Relaxed structures from a DFT study of a Ge dangling bond (backed by two Ge and one O) near the interface of Al2O3 on Ge(001)

They can include metastable forms and reference structures, such as a clean host or a free molecule. Learned potentials proposed many of the starting structures, and made any amorphous part.

A reaction's end (Al52Ge96H5O90, charge +1), relaxed in r2SCAN:
243
Lattice="11.3521 0 0 0 11.3521 0 0.9681 0.4424 29.8057" pbc="T T T"
O 8.522 8.764 0.082
Ge 1.8 2.231 0.337
Ge 5.035 10.556 0.383
Ge 4.404 4.244 0.467
Ge 7.489 1.422 0.682
Ge 10.543 4.936 0.713
Ge 1.073 6.541 0.786
Ge 7.451 7.468 0.819
Ge 9.885 9.717 0.869
H 2.852 1.58 1.496
Ge 5.968 2.915 1.909
Ge 3.077 5.747 1.937
Ge 0.18 3.129 1.998
Ge 5.826 8.799 1.99
Ge 3.473 0.099 2.083
Ge 8.813 5.875 2.107
Ge 0.228 8.453 2.062
Ge 8.762 0.05 2.188
Ge 4.468 7.242 3.341
Ge 1.716 10.051 3.287
Ge 10.259 1.516 3.413
Ge 7.329 4.394 3.368
Ge 1.796 4.307 3.469
Ge 4.71 1.568 3.565
Ge 10.195 7.211 3.628
Ge 7.348 9.983 3.556
Ge 0.362 0.127 4.812
Ge 8.8 2.973 4.797
Ge 5.939 5.84 4.79
Ge 3.098 8.647 4.806
Ge 3.175 2.916 4.914
Ge 0.328 5.731 4.882
Ge 6.036 0.098 4.972
Ge 8.785 8.625 4.985
Ge 1.742 1.511 6.308
Ge 7.444 1.562 6.315
Ge 4.562 4.416 6.264
Ge 10.224 4.351 6.267
Ge 1.7 7.222 6.27
Ge 7.348 7.188 6.316
Ge 4.528 10.037 6.271
Ge 10.249 10.092 6.275
Ge 8.857 0.146 7.724
Ge 0.284 2.944 7.687
Ge 5.981 2.986 7.686
Ge 3.137 5.814 7.685
Ge 8.812 5.773 7.688
Ge 0.278 8.636 7.688
Ge 5.944 8.637 7.702
Ge 3.148 11.444 7.714
Ge 4.569 1.539 9.113
Ge 10.254 1.553 9.148
Ge 1.708 4.382 9.101
Ge 7.415 4.367 9.113
Ge 4.54 7.225 9.112
Ge 10.209 7.21 9.123
Ge 1.707 10.041 9.098
Ge 7.39 10.063 9.106
Ge 3.097 2.924 10.519
Ge 8.811 2.953 10.547
Ge 5.995 5.813 10.475
Ge 11.653 5.802 10.546
Ge 3.104 8.629 10.507
Ge 8.787 8.635 10.54
Ge 11.685 11.478 10.515
Ge 6.013 11.505 10.55
Ge 4.565 4.382 11.823
Ge 4.513 10.07 11.876
Ge 10.231 10.102 11.891
Ge 1.694 1.51 12.015
Ge 7.441 1.552 12.024
Ge 10.255 4.338 11.956
Ge 7.352 7.204 11.963
Ge 1.701 7.261 11.976
Ge 5.935 3.031 13.311
Ge 3.179 5.768 13.254
Ge 8.831 5.772 13.327
Ge 5.872 8.663 13.307
Ge 11.626 8.755 13.354
Ge 3.146 11.421 13.399
Ge 8.955 11.505 13.421
Ge 11.558 2.856 13.459
Ge 1.806 4.306 14.636
Ge 7.358 10.083 14.607
Ge 4.655 1.481 14.73
Ge 10.196 7.296 14.686
Ge 7.448 4.322 14.772
Ge 4.471 7.204 14.752
Ge 1.638 10.149 14.917
Ge 10.124 1.626 15.15
Ge 11.766 5.869 15.83
Ge 6.455 0.486 15.985
Ge 6.26 6.058 15.983
Ge 8.562 8.568 16.028
Ge 3.111 2.785 16.097
Ge 2.771 8.354 16.15
Ge 7.922 2.478 16.369
Ge 0.565 0.44 16.562
O 7.471 7.23 16.669
O 1.491 7.054 16.822
H 11.042 5.176 16.997
O 1.768 1.906 17.079
O 6.369 3.14 17.368
O 9.107 9.495 17.376
H 5.951 11.527 17.383
O 3.581 9.124 17.456
O 3.578 3.55 17.637
O 5.77 5.849 17.71
O 8.699 2.329 18.047
O 11.705 10.999 18.079
O 6.476 9.149 18.182
Al 5.24 4.226 18.386
Al 6.598 7.344 18.539
Al 1.836 3.145 18.56
Al 0.989 6.758 18.586
Al 4.783 9.174 18.676
O 1.68 5.086 18.806
Al 7.042 2.415 18.97
O 11.406 3.056 18.969
Al 8.345 9.367 18.981
O 5.766 1.284 19.213
O 1.271 8.326 19.187
O 10.748 6.208 19.328
O 8.134 7.572 19.389
Al 11.691 9.776 19.374
Al 9.863 2.219 19.522
O 5.057 7.677 19.568
O 6.607 3.958 19.725
O 4.36 4.776 19.819
O 10.057 9.162 19.833
O 4.45 10.395 19.91
Al 11.196 4.577 20.024
O 7.696 10.654 20.035
O 2.486 3.006 20.213
Al 6.013 11.294 20.205
O 8.1 1.886 20.334
Al 2.703 4.922 20.327
Al 9.779 7.433 20.324
O 10.252 0.693 20.541
O 9.762 3.737 20.671
O 1.35 10.697 20.686
Al 5.616 4.427 21.125
O 2.952 6.571 21.08
Al 3.089 10.477 21.068
O 1.054 4.961 21.282
Al 4.521 7.494 21.255
Al 8.536 11.665 21.332
Al 11.606 0.435 21.637
Al 8.396 3.122 21.589
O 5.648 6.123 21.696
O 11.165 7.38 21.721
O 8.77 6.973 21.817
Al 2.715 2.384 21.856
Al 1.393 6.611 21.923
O 3.44 0.651 22.008
O 4.561 3.295 22.047
O 3.507 8.995 21.988
O 6.255 11.522 21.982
O 6.238 8.513 22.109
O 0.953 1.89 22.31
O 7.259 4.205 22.345
Al 7.067 6.978 22.279
O 8.8 1.671 22.561
O 8.489 10.342 22.668
Al 4.901 0.609 23.05
Al 10.034 7.104 23.052
Al 6.751 9.876 23.099
O 11.251 10.881 23.143
O 2.566 3.244 23.484
O 1.72 6.702 23.587
Al 3.851 9.078 23.737
Al 4.289 3.466 23.79
O 5.106 10.389 23.869
Al 0.881 2.691 24.021
O 7.385 6.441 23.956
Al 9.736 10.248 23.961
Al 7.114 4.579 24.101
O 10.377 5.785 24.233
O 9.992 8.457 24.181
O 4.827 1.839 24.302
Al 8.855 1.83 24.268
O 10.285 2.887 24.424
O 4.447 7.617 24.365
O 5.305 4.772 24.51
Al 1.036 10.895 24.531
O 7.371 2.751 24.601
O 2.582 10.015 24.63
Al 12.126 5.919 24.716
O 7.141 9.133 24.839
O 1.29 1.222 25.034
O 9.02 11.572 25.001
O 0.866 4.23 25.171
Al 9.937 4.392 25.39
Al 4.925 6.355 25.397
Al 7.653 7.479 25.365
O 11.233 10.059 25.59
O 8.161 4.71 25.684
Al 10.726 8.256 25.941
Al 5.167 1.487 26.041
O 12.019 6.969 26.142
O 6.571 0.399 26.196
Al 6.422 9.989 26.27
O 3.724 0.571 26.434
Al 7.298 3.247 26.352
O 9.05 7.646 26.415
Al 3.251 10.135 26.35
O 6.348 6.889 26.462
O 2.777 3.067 26.608
Al 2.119 1.418 26.684
O 3.784 5.888 26.666
Al 8.395 11.693 26.742
O 5.619 3.02 26.817
Al 0.933 3.823 26.942
O 8.485 2.154 26.99
O 10.469 4.018 27.046
O 2.767 8.5 26.954
O 4.885 9.608 26.978
Al 2.159 6.818 27.244
O 1.712 10.977 27.241
O 7.916 9.977 27.335
Al 11.28 10.571 27.43
O 11.993 2.161 27.545
Al 3.533 4.331 27.501
O 10.007 11.754 27.561
O 10.719 8.91 27.666
Al 10.16 2.269 27.779
O 1.819 5.06 27.832
Al 8.985 8.675 27.939
Al 6.404 6.822 28.265
Al 3.887 8.602 28.424
H 5.492 10.568 28.84
O 6.276 5.183 28.878
O 8.003 7.469 28.898
O 2.552 7.305 28.954
Al 2.154 11.033 29.009
O 2.738 1.317 29.092
H 10.976 5.016 29.147
O 5.25 7.772 29.07
O 3.939 3.829 29.29
O 11.782 10.813 29.314
O 9.661 2.576 29.465
O 3.295 9.888 29.47
O 7.319 0.748 29.661

A reaction's end (Al52Ge96H5O90, charge +1), relaxed in HSE06:
243
Lattice="11.3521 0 0 0 11.3521 0 0.9681 0.4424 29.8057" pbc="T T T"
O 8.501 8.771 0.207
Ge 4.999 10.59 0.422
Ge 2.076 1.958 0.536
Ge 4.392 4.242 0.49
Ge 7.47 1.435 0.671
Ge 10.687 4.841 0.736
Ge 7.781 7.218 0.664
Ge 1.113 6.562 0.807
Ge 9.905 9.728 0.909
H 6.349 7.608 1.376
Ge 3.352 0.326 1.917
Ge 5.967 2.933 1.913
Ge 0.356 3.026 1.965
Ge 3.092 5.755 1.977
Ge 0.274 8.488 2.081
Ge 8.799 0.11 2.181
Ge 8.983 5.738 2.208
Ge 5.71 8.954 2.168
Ge 1.763 10.136 3.252
Ge 10.297 1.578 3.416
Ge 7.312 4.394 3.393
Ge 4.421 7.255 3.426
Ge 4.65 1.601 3.519
Ge 1.789 4.325 3.499
Ge 7.411 10.039 3.581
Ge 10.242 7.261 3.656
Ge 0.368 0.15 4.803
Ge 8.805 2.988 4.811
Ge 5.945 5.868 4.818
Ge 3.056 8.71 4.832
Ge 5.993 0.141 4.936
Ge 3.182 2.951 4.932
Ge 0.34 5.752 4.908
Ge 8.798 8.646 5.013
Ge 1.744 1.531 6.311
Ge 7.43 1.574 6.305
Ge 4.574 4.431 6.288
Ge 10.222 4.372 6.281
Ge 1.696 7.25 6.296
Ge 7.355 7.21 6.337
Ge 4.53 10.067 6.277
Ge 10.272 10.119 6.285
Ge 3.151 0.118 7.723
Ge 8.85 0.162 7.719
Ge 0.288 2.961 7.693
Ge 5.987 2.997 7.699
Ge 3.143 5.838 7.697
Ge 8.817 5.792 7.705
Ge 0.276 8.656 7.712
Ge 5.944 8.665 7.709
Ge 4.569 1.558 9.127
Ge 10.248 1.571 9.146
Ge 1.709 4.402 9.108
Ge 7.418 4.382 9.124
Ge 4.543 7.248 9.122
Ge 10.207 7.228 9.142
Ge 1.712 10.063 9.107
Ge 7.393 10.082 9.115
Ge 3.094 2.942 10.527
Ge 5.995 5.83 10.481
Ge 3.103 8.646 10.518
Ge 11.681 11.497 10.515
Ge 6.014 0.17 10.56
Ge 8.811 2.968 10.555
Ge 11.654 5.818 10.557
Ge 8.782 8.651 10.553
Ge 4.564 4.4 11.829
Ge 4.515 10.084 11.883
Ge 10.232 10.119 11.893
Ge 1.69 1.526 12.019
Ge 7.442 1.566 12.034
Ge 10.258 4.349 11.964
Ge 7.35 7.216 11.975
Ge 1.699 7.276 11.988
Ge 5.933 3.047 13.315
Ge 3.175 5.779 13.261
Ge 8.832 5.782 13.335
Ge 5.867 8.671 13.315
Ge 11.623 8.773 13.362
Ge 3.144 11.435 13.399
Ge 8.958 11.518 13.425
Ge 11.552 2.864 13.467
Ge 1.799 4.315 14.641
Ge 7.358 10.095 14.602
Ge 4.648 1.499 14.728
Ge 10.189 7.313 14.693
Ge 7.447 4.332 14.778
Ge 4.468 7.21 14.758
Ge 1.646 10.157 14.921
Ge 10.125 1.628 15.158
Ge 11.769 5.891 15.834
Ge 6.454 0.502 15.974
Ge 6.256 6.064 15.992
Ge 8.548 8.578 16.034
Ge 3.097 2.79 16.102
Ge 2.773 8.36 16.157
Ge 7.92 2.487 16.37
Ge 0.571 0.44 16.56
O 7.452 7.249 16.666
O 1.503 7.063 16.817
H 11.045 5.211 17.009
O 1.76 1.906 17.074
O 6.362 3.138 17.365
O 9.088 9.499 17.381
H 5.956 11.523 17.369
O 3.587 9.129 17.456
O 3.567 3.545 17.638
O 5.777 5.846 17.714
O 8.694 2.338 18.039
O 11.703 10.992 18.067
O 6.47 9.154 18.199
Al 5.239 4.22 18.388
Al 6.59 7.351 18.541
Al 1.832 3.146 18.562
Al 0.981 6.756 18.581
Al 4.776 9.177 18.682
O 1.674 5.087 18.799
Al 7.034 2.401 18.961
O 11.401 3.06 18.962
Al 8.338 9.364 18.985
O 5.776 1.256 19.201
O 1.252 8.325 19.173
O 10.74 6.204 19.315
O 8.128 7.571 19.386
Al 11.684 9.777 19.367
Al 9.858 2.226 19.516
O 5.047 7.675 19.561
O 6.586 3.934 19.722
O 4.35 4.769 19.814
O 10.052 9.159 19.827
O 4.442 10.389 19.92
Al 11.192 4.577 20.013
O 7.697 10.651 20.042
O 2.476 3.005 20.215
Al 6.012 11.281 20.209
O 8.103 1.878 20.321
Al 2.695 4.919 20.32
Al 9.779 7.431 20.314
O 10.262 0.699 20.535
O 9.754 3.737 20.656
O 1.346 10.689 20.686
Al 5.603 4.417 21.12
O 2.944 6.568 21.074
Al 3.083 10.468 21.079
Al 4.514 7.49 21.248
O 1.049 4.958 21.268
Al 8.556 11.665 21.315
Al 11.613 0.438 21.637
Al 8.388 3.118 21.573
O 5.639 6.117 21.677
O 11.159 7.364 21.699
O 8.768 6.978 21.809
Al 2.707 2.386 21.861
Al 1.385 6.601 21.913
O 3.425 0.645 22.011
O 4.545 3.294 22.048
O 3.502 8.986 22
O 6.223 11.493 21.988
O 6.22 8.498 22.093
Al 7.06 6.969 22.25
O 0.954 1.89 22.315
O 7.244 4.202 22.316
O 8.802 1.671 22.544
O 8.48 10.34 22.643
Al 10.038 7.1 23.036
Al 4.876 0.586 23.059
Al 6.735 9.873 23.062
O 11.257 10.89 23.147
O 2.558 3.244 23.488
O 1.693 6.696 23.577
Al 4.279 3.451 23.79
Al 3.836 9.056 23.755
O 7.361 6.42 23.92
Al 9.734 10.248 23.922
O 5.094 10.368 23.879
Al 0.881 2.687 24.033
Al 7.092 4.57 24.071
O 10.024 8.47 24.14
O 10.369 5.791 24.228
O 4.802 1.822 24.302
Al 8.856 1.831 24.253
O 10.283 2.89 24.412
O 4.411 7.593 24.402
O 7.358 2.747 24.542
O 5.284 4.758 24.513
Al 1.028 10.905 24.549
O 2.57 10.014 24.636
Al 12.113 5.919 24.718
O 7.118 9.112 24.792
O 1.297 1.227 25.042
O 9.022 11.559 24.966
O 0.856 4.235 25.178
Al 7.599 7.458 25.315
Al 9.919 4.392 25.374
Al 4.882 6.319 25.424
O 8.139 4.696 25.644
O 11.226 10.052 25.598
Al 10.723 8.259 25.898
Al 5.148 1.474 26.041
O 6.557 0.388 26.144
O 12.016 6.985 26.136
Al 6.372 9.988 26.191
Al 7.29 3.221 26.29
O 9.025 7.632 26.314
O 6.331 6.867 26.45
Al 3.219 10.15 26.355
O 3.695 0.585 26.461
Al 2.087 1.436 26.732
O 2.734 3.091 26.681
O 3.762 5.869 26.726
Al 8.376 11.672 26.689
O 5.653 2.971 26.81
O 8.498 2.133 26.885
O 4.859 9.614 26.939
Al 0.887 3.834 26.951
O 10.428 4.05 27.037
O 2.742 8.514 26.977
O 1.671 10.975 27.23
Al 2.144 6.837 27.264
O 7.86 9.961 27.27
Al 11.238 10.557 27.434
O 11.91 2.159 27.477
Al 3.427 4.35 27.62
O 10.637 8.896 27.649
O 9.952 11.724 27.57
Al 10.116 2.264 27.742
Al 8.91 8.656 27.785
O 1.748 5.093 27.867
Al 6.392 6.813 28.248
Al 3.901 8.627 28.412
O 8.07 7.428 28.822
O 6.267 5.211 28.919
H 5.598 10.429 28.901
O 2.564 1.359 29.042
O 2.595 7.306 28.974
O 5.293 7.826 29.037
Al 2.125 11.033 28.986
H 10.968 5.017 29.215
O 11.761 10.744 29.3
O 9.583 2.596 29.408
O 3.952 3.781 29.382
O 3.304 9.927 29.443
O 7.302 0.745 29.7

A reaction's end (Al52Ge96H5O90, charge +1), relaxed in HSE06:
243
Lattice="11.3521 0 0 0 11.3521 0 0.9681 0.4424 29.8057" pbc="T T T"
O 8.476 8.768 0.057
Ge 4.954 10.617 0.477
Ge 2.027 1.984 0.575
Ge 4.305 4.274 0.551
Ge 7.43 1.441 0.677
Ge 10.471 4.811 0.814
Ge 7.403 7.489 0.799
Ge 9.811 9.724 0.876
Ge 0.92 6.464 0.975
Ge 5.932 2.963 1.923
Ge 3.298 0.347 1.959
Ge 0.245 3.011 1.982
Ge 5.781 8.82 2.002
Ge 2.985 5.727 2.072
Ge 8.747 5.882 2.121
Ge 0.157 8.495 2.117
Ge 8.716 0.084 2.199
Ge 1.7 10.133 3.261
Ge 10.227 1.542 3.436
Ge 7.273 4.424 3.402
Ge 4.416 7.276 3.377
Ge 4.6 1.633 3.534
Ge 1.676 4.286 3.55
Ge 7.284 10.024 3.564
Ge 10.107 7.243 3.653
Ge 0.313 0.135 4.823
Ge 8.751 2.992 4.807
Ge 5.88 5.867 4.819
Ge 3.035 8.706 4.802
Ge 5.937 0.154 4.937
Ge 0.244 5.767 4.912
Ge 3.123 2.951 4.963
Ge 8.706 8.665 5.007
Ge 1.689 1.522 6.327
Ge 7.377 1.58 6.304
Ge 4.514 4.445 6.299
Ge 10.162 4.37 6.292
Ge 7.291 7.213 6.34
Ge 1.651 7.258 6.268
Ge 4.477 10.074 6.273
Ge 10.204 10.11 6.288
Ge 8.801 0.17 7.719
Ge 5.939 3.005 7.7
Ge 11.593 2.967 7.7
Ge 8.761 5.797 7.707
Ge 3.085 5.851 7.697
Ge 5.892 8.673 7.71
Ge 11.586 8.656 7.701
Ge 3.104 11.465 7.731
Ge 4.529 1.559 9.126
Ge 10.206 1.573 9.149
Ge 1.667 4.407 9.11
Ge 7.372 4.385 9.129
Ge 10.172 7.227 9.136
Ge 4.495 7.256 9.123
Ge 1.667 10.059 9.11
Ge 7.351 10.085 9.114
Ge 3.061 2.949 10.526
Ge 5.955 5.84 10.48
Ge 3.065 8.652 10.523
Ge 8.753 8.657 10.547
Ge 11.646 11.503 10.517
Ge 5.981 0.176 10.561
Ge 8.776 2.973 10.556
Ge 11.619 5.823 10.559
Ge 4.534 4.404 11.829
Ge 4.487 10.087 11.885
Ge 10.206 10.119 11.895
Ge 1.663 1.531 12.018
Ge 7.415 1.569 12.034
Ge 10.229 4.352 11.964
Ge 7.324 7.222 11.969
Ge 1.671 7.278 11.993
Ge 5.915 3.058 13.311
Ge 3.152 5.783 13.265
Ge 8.809 5.789 13.33
Ge 5.848 8.678 13.313
Ge 11.604 8.779 13.365
Ge 3.126 11.446 13.399
Ge 8.933 11.517 13.425
Ge 11.534 2.874 13.468
Ge 7.339 10.096 14.61
Ge 4.642 1.507 14.722
Ge 1.783 4.319 14.65
Ge 10.176 7.312 14.688
Ge 7.437 4.331 14.776
Ge 4.465 7.206 14.757
Ge 1.642 10.159 14.921
Ge 10.126 1.615 15.152
Ge 11.76 5.901 15.843
Ge 6.449 0.517 15.974
Ge 6.256 6.063 15.997
Ge 8.547 8.58 16.029
Ge 3.101 2.797 16.1
Ge 2.784 8.367 16.155
Ge 7.953 2.483 16.352
Ge 0.585 0.442 16.563
O 7.452 7.252 16.675
O 1.504 7.075 16.818
H 11.044 5.231 17.029
O 1.779 1.904 17.08
O 6.389 3.146 17.37
O 9.115 9.49 17.373
H 5.936 11.53 17.361
O 3.612 9.126 17.454
O 3.584 3.545 17.642
O 5.789 5.847 17.723
O 8.732 2.356 18.027
O 11.727 10.998 18.075
O 6.501 9.163 18.211
Al 5.268 4.218 18.392
Al 6.623 7.353 18.538
Al 1.875 3.147 18.568
Al 1.014 6.769 18.582
Al 4.803 9.175 18.678
O 1.708 5.1 18.812
Al 7.076 2.416 18.95
O 11.445 3.075 18.96
Al 8.375 9.365 18.978
O 5.812 1.281 19.214
O 1.298 8.331 19.187
O 10.778 6.218 19.324
O 8.16 7.575 19.395
Al 11.726 9.783 19.37
Al 9.903 2.245 19.5
O 5.076 7.675 19.56
O 6.634 3.944 19.729
O 4.385 4.756 19.829
O 10.091 9.166 19.826
O 4.483 10.394 19.916
Al 11.239 4.592 20.011
O 7.746 10.665 20.027
O 2.51 3.009 20.229
Al 6.058 11.285 20.186
O 8.157 1.887 20.304
Al 2.73 4.931 20.328
Al 9.818 7.441 20.319
O 10.324 0.719 20.532
O 9.796 3.753 20.647
O 1.398 10.696 20.69
Al 5.644 4.411 21.125
O 2.989 6.578 21.087
Al 3.134 10.474 21.084
Al 8.626 0.332 21.284
O 1.088 4.971 21.277
Al 4.564 7.494 21.252
Al 11.668 0.442 21.641
Al 8.428 3.133 21.553
O 5.676 6.11 21.688
O 11.205 7.383 21.71
O 8.819 6.984 21.822
Al 2.762 2.384 21.869
Al 1.428 6.613 21.92
O 3.483 0.639 22.033
O 3.566 9.008 22.024
O 6.274 11.481 21.972
O 4.61 3.266 22.063
O 6.269 8.486 22.053
Al 7.108 6.954 22.248
O 1.013 1.882 22.338
O 7.291 4.213 22.312
O 8.845 1.688 22.53
O 8.568 10.353 22.596
Al 10.093 7.108 23.049
Al 6.826 9.872 22.967
Al 4.947 0.59 23.065
O 11.32 10.889 23.153
O 2.611 3.252 23.492
O 1.73 6.703 23.585
Al 4.328 3.442 23.8
Al 3.919 9.074 23.773
O 7.41 6.413 23.921
Al 9.785 10.247 23.914
O 5.214 10.37 23.896
Al 0.945 2.684 24.051
Al 7.138 4.575 24.066
Al 8.905 1.843 24.237
O 10.073 8.469 24.167
O 4.829 1.808 24.33
O 10.417 5.802 24.256
O 10.336 2.892 24.42
O 4.442 7.585 24.395
O 7.404 2.759 24.531
O 5.328 4.753 24.521
Al 1.086 10.91 24.558
Al 0.812 5.928 24.736
O 7.287 9.087 24.667
O 2.637 10.002 24.685
O 9.063 11.568 24.947
O 1.375 1.224 25.073
O 0.915 4.239 25.186
Al 7.687 7.437 25.324
Al 9.96 4.393 25.381
Al 4.918 6.315 25.416
O 8.181 4.705 25.646
O 11.284 10.067 25.606
Al 10.749 8.268 25.931
Al 6.569 10.071 25.947
O 6.632 0.452 26.099
Al 5.182 1.489 26.07
O 12.095 7.019 26.147
Al 7.331 3.227 26.28
O 6.359 6.895 26.422
O 9.069 7.626 26.385
Al 3.242 10.146 26.399
O 3.77 0.546 26.544
O 5.012 9.589 26.575
O 2.81 3.075 26.684
O 3.788 5.89 26.733
Al 8.446 11.708 26.687
Al 2.147 1.433 26.79
O 5.698 2.99 26.824
O 8.55 2.161 26.879
Al 0.932 3.83 26.951
O 10.477 4.057 27.042
O 2.823 8.562 27.169
O 7.932 9.98 27.178
Al 2.17 6.807 27.294
H 5.114 8.894 27.274
O 1.714 10.97 27.286
Al 11.266 10.573 27.433
O 11.956 2.169 27.499
Al 3.482 4.345 27.633
O 10.691 8.915 27.649
O 10.002 11.758 27.557
Al 10.153 2.288 27.765
O 1.796 5.074 27.857
Al 8.951 8.684 27.888
Al 6.321 6.91 28.22
O 5.169 8.078 28.716
Al 3.53 8.534 28.817
O 6.036 5.367 28.942
O 7.907 7.536 28.867
H 5.427 10.581 28.94
O 2.592 1.376 29.044
O 2.412 7.21 29.099
Al 2.059 11.089 29.068
H 10.995 5.042 29.185
O 11.703 10.814 29.317
O 9.564 2.591 29.417
O 3.923 3.778 29.412
O 7.258 0.755 29.696
O 3.124 9.938 29.702
